Relaxed structures: amorphous Sn52Si23In19Zr6 oxide

A learned potential made each cell by melting and quenching, and DFT then relaxed it at 0 K.

A cell of the glass, with its volume free (In6O65Si8Sn18Zr2), relaxed in r2SCAN+rVV10:
99
Lattice="10.8176 0 0 0 10.8176 0 0 0 10.8176" pbc="T T T"
O 8.169 4.402 0.003
Sn 10.499 0.393 0.246
O 9.579 2.219 0.222
O 5.618 4.475 0.174
In 10.348 4.258 0.519
In 3.47 5.808 0.478
O 1.702 4.134 0.697
O 6.879 6.744 0.805
O 4.751 0.157 0.928
Si 6.943 5.143 0.897
O 2.687 9.185 0.852
Sn 9.646 8.008 1.24
Sn 6.953 10.618 1.244
O 8.994 10.148 1.269
O 9.756 5.962 1.529
O 3.05 2.087 1.654
O 0.884 0.32 1.89
Sn 3.113 0.176 2.019
O 3.807 4.697 2.223
O 0.553 8.027 2.249
Si 2.092 8.358 2.181
O 3.172 7.138 2.324
O 7.125 4.797 2.468
Sn 2.138 3.505 2.593
O 6.907 1.261 2.721
O 0.138 3.317 2.66
O 6.247 9.468 2.672
O 8.697 7.882 3.044
O 2.343 9.526 3.303
In 9.043 5.745 3.57
In 6.779 3.111 3.69
O 4.178 0.474 3.839
Sn 3.845 5.908 3.823
Sn 0.375 10.71 3.777
O 9.749 1.238 3.871
Si 10.127 2.8 4.014
O 8.77 3.692 4.074
Sn 6.192 10.777 4.17
O 0.14 5.831 4.329
O 1.826 1.061 4.439
O 2.394 4.49 4.369
O 5.247 4.476 4.5
Si 8.903 8.527 4.55
O 10.327 9.28 4.723
O 7.646 9.443 5.013
Si 3.17 0.443 5.16
Si 1.398 5.586 5.216
O 2.517 6.839 5.175
O 6.318 1.765 5.26
O 0.212 3.134 5.286
O 5.013 6.823 5.317
O 8.93 7.144 5.399
O 5.25 9.798 5.712
Si 5.673 5.359 5.819
O 7.229 5.389 5.963
O 2.682 9.906 5.992
O 3.579 1.413 6.381
Zr 3.861 8.272 6.53
O 1.318 5.08 6.768
O 8.293 0.182 6.856
O 10.801 1.009 7.045
O 4.823 4.7 7.048
Sn 6.829 9.666 7.01
In 5.358 2.193 7.091
O 9.428 4.619 7.213
Sn 8.552 6.313 7.225
Zr 0.01 3.28 7.254
In 1.953 0.498 7.817
Si 9.397 0.775 7.795
O 5.545 8.277 7.785
O 8.254 8.357 7.752
O 5.951 0.397 8.03
O 1.827 2.597 7.973
O 2.709 7.462 7.988
O 10.457 6.914 8.249
O 9.11 2.302 8.307
O 0.921 9.463 8.262
O 6.463 3.283 8.548
Sn 1.444 5.923 8.597
O 7.064 6.062 8.683
Sn 9.931 8.743 8.889
O 3.438 10.082 8.945
Sn 5.315 4.923 9.006
O 9.441 10.733 9.207
O 0.439 4.288 9.323
O 4.079 2.054 9.36
O 3.222 4.71 9.372
Sn 2.156 8.753 9.722
Sn 5.007 0.323 9.776
Sn 6.595 7.662 9.838
Sn 7.892 2.672 9.851
Sn 2.3 2.889 9.889
O 4.737 6.769 9.891
O 1.352 1.06 10.101
O 8.685 7.94 10.286
O 6.35 9.553 10.32
O 1.776 6.875 10.403
O 6.812 1.241 10.617
O 0.166 9.134 10.671

A cell of the glass, with its volume free (In6O65Si8Sn18Zr2), relaxed in r2SCAN+rVV10:
99
Lattice="10.938 0 0 0 10.938 0 0 0 10.938" pbc="T T T"
O 0.742 3.231 0.313
O 6.987 8.183 0.315
O 3.214 2.534 0.365
Si 5.82 1.244 0.516
O 7.279 0.556 0.627
O 9.203 9.328 0.606
O 9.318 6.713 0.765
In 4.553 4.162 0.879
O 3.936 8.433 0.9
O 4.533 0.313 0.965
Sn 0.192 9.84 1.016
Si 8.414 7.985 1.102
O 2.011 10.624 1.08
O 9.225 3.669 1.204
O 6.714 5.176 1.186
O 5.883 2.573 1.461
In 5.651 7.105 1.493
Si 10.756 3.267 1.646
Sn 2.526 7.221 1.699
Zr 2.946 1.297 1.933
O 4.017 5.873 1.875
O 0.639 8.091 1.871
O 10.865 1.688 2.101
In 7.492 3.675 2.434
O 7.939 7.898 2.648
O 3.326 3.34 2.775
O 10.292 10.286 2.821
O 0.417 4.1 2.862
Si 10.028 0.895 3.266
O 8.477 1.432 3.356
O 1.758 6.333 3.387
O 5.351 7.94 3.435
O 2.702 8.634 3.357
O 3.923 0.921 3.526
Sn 0.646 7.996 3.943
Sn 2.101 4.452 3.961
O 6.205 3.243 4.051
O 9.911 6.901 4.232
O 8.664 3.972 4.267
Si 4.042 8.454 4.268
Sn 4.395 2.549 4.537
Zr 7.577 7.849 4.583
O 6.874 9.708 4.644
O 10.762 1.115 4.692
O 4.016 4.727 4.922
Sn 7.675 2.253 5.074
O 4.316 9.802 5.119
O 2.459 2.693 5.16
Sn 9.89 5.161 5.302
O 6.249 6.288 5.32
O 5.851 1.141 5.421
O 3.726 7.299 5.396
O 0.679 9.285 5.382
O 0.906 4.808 5.545
Si 5.745 10.429 5.515
Si 4.655 6.017 5.687
O 8.879 8.991 5.863
Sn 10.258 10.627 6.046
O 8.725 1.138 6.421
O 8.689 6.314 6.447
In 0.962 2.799 6.557
O 7.102 3.3 6.747
O 9.979 3.649 6.764
O 5.964 10.163 7.112
O 0.683 0.819 7.213
In 6.914 5.389 7.346
O 4.735 5.708 7.31
O 4.278 1.924 7.616
Sn 8.838 8.177 7.675
O 6.923 7.455 7.81
O 10.251 9.742 7.915
Sn 8.637 2.753 7.968
O 1.901 6.413 8.142
Sn 5.777 0.78 8.289
O 1.573 3.169 8.687
O 7.696 1.193 8.862
Sn 0.789 10.682 8.888
O 7.811 4.372 8.984
O 3.89 8.419 9.004
O 7.839 9.405 9.024
Sn 3.664 6.307 9.061
O 9.7 7.239 9.125
Sn 3.432 2.521 9.324
O 10.067 2.469 9.301
Sn 6.013 8.388 9.317
O 2.636 0.388 9.394
Sn 0.621 6.87 9.561
Si 0.308 3.489 9.715
O 3.999 4.41 9.734
O 10.673 4.996 9.712
O 5.417 10.287 9.748
O 5.416 1.904 9.981
O 5.409 6.591 10.06
O 1.127 8.993 10.077
Sn 8.503 10.808 10.213
O 10.489 0.24 10.452
Sn 3.503 9.852 10.535
In 8.564 5.173 10.674
O 2.1 6.427 10.834

A cell of the glass, with its volume free (In8O68Si8Sn18Zr2), relaxed in r2SCAN+rVV10:
104
Lattice="10.993 0 0 0 10.993 0 0 0 10.993" pbc="T T T"
O 10.592 5.396 0.044
O 7.252 10.189 0.042
O 8.634 3.351 0.245
O 3.732 6.321 0.428
O 10.317 10.845 0.422
O 8.788 8.079 0.495
O 4.682 10.972 0.525
O 2.063 3.909 0.607
O 4.875 2.947 0.761
In 2.433 7.996 0.798
Si 7.262 7.452 0.915
Sn 7.063 4.065 1.006
O 7.962 5.908 1.019
O 0.014 2.212 1.419
Sn 3.847 4.583 1.351
Sn 0.895 0.417 1.574
Sn 9.994 6.504 1.561
O 2.112 9.851 1.745
O 0.495 7.837 1.768
Sn 4.45 1.251 2.036
O 2.493 1.589 2.083
O 5.665 4.903 2.239
O 6.652 7.95 2.301
O 6.355 1.075 2.515
Sn 0.996 3.569 2.505
O 10.778 5.104 2.782
O 3.17 7.671 2.848
O 2.646 5.063 2.877
O 7.732 3.444 3.062
O 8.991 6.938 3.242
O 0.17 10.831 3.317
O 4.393 2.888 3.542
Sn 1.191 8.914 3.451
Si 2.682 6.453 3.776
O 10.38 2.88 3.996
Si 8.795 2.802 4.14
Sn 6.038 3.997 4.149
Zr 7.382 7.727 4.207
O 4.697 10.663 4.176
Sn 6.643 0.239 4.271
O 1.236 6.952 4.261
O 7.973 9.746 4.251
O 8.555 1.201 4.411
O 1.788 3.066 4.365
O 6.517 5.852 4.637
In 10.296 6.421 4.74
O 10.578 8.754 4.652
Sn 9.866 10.605 4.84
O 2.327 9.653 4.888
O 6.198 2.102 5.227
O 3.336 6.12 5.226
Sn 3.488 2.854 5.427
O 8.399 3.709 5.45
Si 3.616 10.416 5.389
O 6.053 8.199 5.72
Sn 0.375 2.974 5.846
O 4.918 4.177 5.907
O 0.142 4.976 5.906
O 3.271 0.958 5.987
O 8.766 7.254 5.958
O 0.149 0.962 6.056
In 5.155 6.342 6.202
O 6.623 0.055 6.454
Si 6.399 1.631 6.803
O 4.116 9.747 6.816
O 9.589 10.152 6.779
In 1.807 5.703 6.855
O 2.162 3.422 6.951
Si 8.569 3.567 7.103
O 0.679 7.616 7.153
O 10.044 2.951 7.387
Sn 9.704 8.21 7.43
O 7.608 2.334 7.545
In 6.207 9.211 7.527
O 5.083 2.015 7.688
O 8.01 4.896 7.72
O 3.15 6.899 7.893
Zr 10.835 0.39 8.045
O 5.777 6.832 8.135
In 3.682 0.35 8.209
O 1.772 10.477 8.287
Sn 1.873 8.479 8.54
O 7.993 8.587 8.588
O 0.933 4.976 8.822
O 9.739 6.639 8.89
O 10.617 9.352 8.971
O 5.406 10.395 9.081
O 9.129 0.518 9.168
In 7.605 6.238 9.163
O 3.77 4.509 9.328
O 0.534 1.957 9.438
O 3.34 1.911 9.588
Sn 5.149 2.963 9.585
Sn 1.958 3.382 9.574
Sn 4.38 6.632 9.568
Si 0.065 6.083 9.68
O 3.413 8.49 9.925
O 1.096 7.309 10.034
O 6.295 4.582 10.138
O 6.419 1.559 10.179
Sn 9.004 9.72 10.233
Si 5.967 0.02 10.516
O 6.311 7.305 10.593
In 9.739 1.838 10.697

A cell of the glass, with its volume free (In6O65Si8Sn18Zr2), relaxed in r2SCAN+rVV10:
99
Lattice="10.7726 0 0 0 10.7726 0 0 0 10.7726" pbc="T T T"
O 9.066 8.98 0.024
O 8.932 3.473 0.131
In 9.286 0.269 0.513
O 3.491 2.148 0.456
O 6.1 3.225 0.54
O 8.414 6.054 0.529
In 4.247 4.225 0.566
Si 10.434 3.149 0.769
Sn 7.607 7.935 0.832
O 2.633 10.509 1.03
O 7.394 1.079 1.093
O 3.291 6.132 1.096
O 0.256 4.623 1.167
O 0.42 7.114 1.444
Si 3.08 1.148 1.669
Sn 7.728 3.009 1.735
O 9.864 2.07 1.915
O 10.763 10.311 1.894
Sn 1.435 8.887 2.111
O 6.666 9.15 2.138
Sn 9.718 5.955 2.206
O 2.011 2.013 2.595
O 4.091 4.187 2.689
O 8.399 7.415 2.662
In 6.418 0.27 2.806
O 4.337 1.048 2.778
O 8.671 4.352 2.882
O 5.662 6.686 2.897
O 3.307 8.348 2.912
Sn 3.731 6.28 3.132
O 6.76 2.308 3.371
Zr 0.231 0.827 3.503
O 8.418 0.095 3.657
O 1.985 10.486 3.693
O 1.893 5.899 3.785
Sn 6.812 7.98 3.829
Sn 3.623 2.73 3.877
O 0.671 8.273 3.884
O 10.165 6.022 4.21
O 10.61 2.52 4.536
O 6.576 4.585 4.533
Si 0.814 6.823 4.543
O 5.68 9.674 4.516
Sn 3.526 9.597 4.558
Si 6.659 2.994 4.861
In 9.318 4.254 5.03
O 4.162 5.547 5.01
Si 8.832 10.255 5.076
O 8.328 8.656 5.187
O 5.154 2.446 5.287
O 10.387 10.616 5.259
O 2.552 2.083 5.364
Si 5.667 5.507 5.51
O 6.563 6.891 5.636
O 3.632 8.014 5.741
O 7.965 2.845 5.759
O 0.399 4.44 6.135
O 1.004 7.068 6.193
O 3.903 10.667 6.229
Sn 0.847 2.552 6.3
O 7.964 0.074 6.381
In 5.894 10.25 6.694
O 5.624 4.698 6.908
O 9.147 5.947 6.853
Sn 8.121 7.629 7.032
In 3.913 1.828 7.135
Sn 2.684 7.783 7.402
O 10.393 1.809 7.57
Sn 0.288 5.731 7.626
O 2.247 3.051 7.707
O 6.393 8.531 7.746
O 9.417 9.026 7.839
O 5.74 1.172 7.888
Sn 9.23 0.342 7.994
O 1.68 9.208 8.319
Si 5.682 4.506 8.495
O 2.097 6.228 8.502
O 7.516 6.778 8.816
O 4.188 8.296 8.8
O 2.87 0.783 8.869
O 7.166 4.004 8.9
O 10.395 4.403 8.964
Si 5.803 7.51 9.032
O 4.727 3.293 9.063
O 5.16 5.943 9.093
O 8.002 0.886 9.441
O 10.542 6.844 9.404
Sn 8.646 5.14 9.526
Sn 10.76 8.799 9.479
Sn 2.174 2.491 9.618
O 10.537 10.757 9.577
Sn 6.116 1.541 9.878
Sn 3.297 9.863 9.895
O 2.421 4.333 10.29
O 5.984 7.999 10.55
O 5.078 10.713 10.463
O 0.569 2.185 10.662
Zr 1.578 6.115 10.736
O 1.823 8.438 10.752

A cell of the glass, with its volume free (In6O65Si8Sn18Zr2), relaxed in r2SCAN+rVV10:
99
Lattice="10.919 0 0 0 10.919 0 0 0 10.919" pbc="T T T"
Sn 3.084 2.935 0.023
O 4.897 5.804 0.092
O 7.228 7.206 0.222
Zr 6.702 9.444 0.249
O 7.325 0.53 0.251
O 1.499 4.348 0.431
O 9.565 2.557 0.523
Si 1.42 5.973 0.598
O 4.554 8.363 0.551
Sn 9.317 0.449 0.775
In 6.197 2.186 0.848
O 8.742 9.43 0.773
O 0.423 10.859 1.035
In 9.376 7.475 1.126
Sn 6.631 5.376 1.211
Si 4.275 6.873 1.185
O 1.903 2.024 1.379
O 0.112 6.281 1.434
O 2.723 6.611 1.355
O 4.458 3.439 1.551
O 8.556 5.539 1.677
In 0.148 3.473 1.85
Si 1.353 0.734 2.176
O 5.329 6.643 2.385
O 6.396 9.506 2.377
O 5.818 1.441 2.748
O 8.763 0.616 2.833
O 2.519 10.76 2.808
O 6.715 4.152 2.86
O 0.302 1.442 3.19
O 9.038 7.65 3.208
O 1.372 4.216 3.258
O 0.623 8.648 3.311
O 9.497 3.555 3.363
Sn 5.037 3.224 3.519
Sn 6.963 0.098 3.645
Zr 8.657 5.384 3.724
In 5.962 8.052 3.973
Si 10.411 7.774 4.058
O 10.659 6.118 4.188
Sn 2.205 9.412 4.213
Sn 9.603 1.85 4.327
O 3.924 8.51 4.287
Si 1.186 5.246 4.435
O 2.23 6.474 4.414
O 3.835 4.408 4.545
O 7.097 6.371 4.462
O 7.717 1.46 5.099
O 6.839 9.647 5.066
O 4.975 2.057 5.223
O 1.344 10.841 5.449
O 10.102 8.343 5.513
Sn 3.416 7.073 5.835
O 1.01 4.624 5.914
O 8.753 4.978 5.908
O 10.192 2.418 6.099
O 5.356 7.293 6.076
O 2 8.512 6.149
O 6.129 4.119 6.183
Sn 3.821 3.534 6.329
Sn 6.891 5.927 6.439
O 2.267 2.303 6.478
Si 2.092 0.747 6.705
Sn 6.55 2.182 6.681
Sn 0.197 9.398 6.782
O 9.339 10.391 6.996
Sn 10.332 4.593 7.088
O 3.532 5.459 7.113
In 7.384 9.57 7.129
O 7.962 7.492 7.175
O 3.378 10.883 7.286
O 6.2 0.364 7.556
O 0.058 6.407 7.734
O 0.863 0.32 7.775
In 9.78 1.33 7.83
O 4.854 2.629 7.834
O 7.939 2.355 8.26
O 6.202 5.936 8.468
O 10.472 3.274 8.644
Sn 4.484 0.833 8.708
O 0.52 8.822 8.673
O 8.719 5.217 8.8
Sn 4.3 5.748 8.993
O 3.809 7.689 8.997
Si 0.208 7.247 9.08
Sn 7.852 7.034 9.154
O 7.27 8.985 9.232
O 3.283 4.174 9.422
O 2.427 1.369 9.645
O 10.068 0.401 9.769
Sn 8.74 3.503 9.76
O 4.901 10.07 9.799
O 9.738 7.377 9.938
Sn 1.086 10.816 9.86
O 1.375 6.671 10.043
Si 3.801 8.894 10.068
O 4.74 1.792 10.44
O 2.376 9.476 10.465
O 7.047 3.853 10.825

A cell of the glass, with its volume free (In8O68Si8Sn18Zr2), relaxed in r2SCAN+rVV10:
104
Lattice="11.2072 0 0 0 11.2072 0 0 0 11.2072" pbc="T T T"
O 3.974 10.014 0.044
O 7.005 9.965 0.125
Sn 10.356 3.892 0.159
O 0.548 10.678 0.158
O 1.475 6.974 0.328
O 0.656 2.577 0.769
O 2.675 4.507 0.807
O 5.95 1.127 0.874
O 8.31 7.851 1.117
Sn 10.814 0.891 1.261
Sn 6.289 8.525 1.291
O 9.379 2.395 1.428
In 4.541 2.525 1.509
O 2.738 8.695 1.469
O 3.228 0.586 1.647
O 10.927 5.003 1.7
Si 3.539 10.152 1.686
In 6.671 5.162 1.932
O 10.963 8.426 1.919
In 7.632 1.519 2.008
O 9.367 10.942 2.082
Sn 1.382 4.003 2.207
Sn 1.347 7.444 2.329
O 5.055 9.884 2.33
O 5.696 6.984 2.418
O 6.315 3.203 2.484
Sn 9.274 9.02 2.655
O 2.985 2.942 2.929
O 0.668 1.117 3.05
O 1.984 5.684 3.163
O 7.275 9.064 3.21
O 2.802 10.266 3.522
Sn 2.824 1.038 3.578
O 7.626 5.552 3.692
O 7.571 0.604 3.891
O 4.792 0.963 4.103
Sn 6.01 10.488 4.088
O 0.199 3.475 4.155
O 1.898 7.941 4.189
Si 0.379 1.878 4.471
In 6.379 7.226 4.462
O 9.691 8.317 4.453
O 5.067 8.962 5.045
O 4.358 6.45 5.056
O 1.809 1.601 5.233
Sn 2.359 6.193 5.198
O 10.391 1.177 5.262
Sn 7.473 4.346 5.269
Sn 2.848 9.305 5.323
O 5.452 3.894 5.467
Si 10.945 4.341 5.623
O 9.377 4.409 5.642
O 0.476 5.748 5.574
Sn 8.398 0.716 5.813
In 5.422 1.861 5.87
O 7.483 2.457 6.043
Si 9.249 8.649 5.98
O 7.617 8.474 6.066
O 6.521 11.093 6.117
O 6.859 5.973 6.223
O 9.473 10.276 6.235
O 1.052 10.007 6.284
O 3.754 10.632 6.482
O 3.002 4.823 6.622
O 2.422 7.751 6.644
O 0.264 3.303 6.744
Sn 4.948 5.491 6.757
Sn 11.149 0.29 7.104
O 10.229 7.944 7.067
In 5.87 9.115 7.125
O 4.12 1.995 7.451
In 2.148 3.09 7.451
O 9.391 1.174 7.602
Sn 0.844 8.5 7.701
O 5.214 7.245 7.912
O 1.565 1.088 8.03
Sn 3.295 11.155 8.35
O 5.641 4.546 8.476
O 5.201 10.246 8.714
O 11.107 10.189 8.695
O 2.489 9.38 8.987
Sn 4.958 2.757 9.173
O 1.093 7.254 9.198
O 6.574 1.521 9.338
In 8.585 1.929 9.307
O 2.968 3.621 9.298
Zr 6.038 6.378 9.728
O 7.71 7.543 9.684
O 4.002 1.08 9.921
O 9.001 3.738 10.007
O 3.682 6.077 10.078
O 0.535 4.81 10.159
Si 10.601 10.44 10.235
O 9.789 0.649 10.439
Si 0.417 6.391 10.388
O 9.662 9.184 10.502
Sn 5.627 11.094 10.504
Si 3.316 4.577 10.575
Zr 3.095 8.128 10.568
O 10.049 6.655 10.692
Si 8.889 7.8 10.745
O 4.749 3.708 10.978
O 5.146 7.796 10.956
O 6.881 5.442 11.197
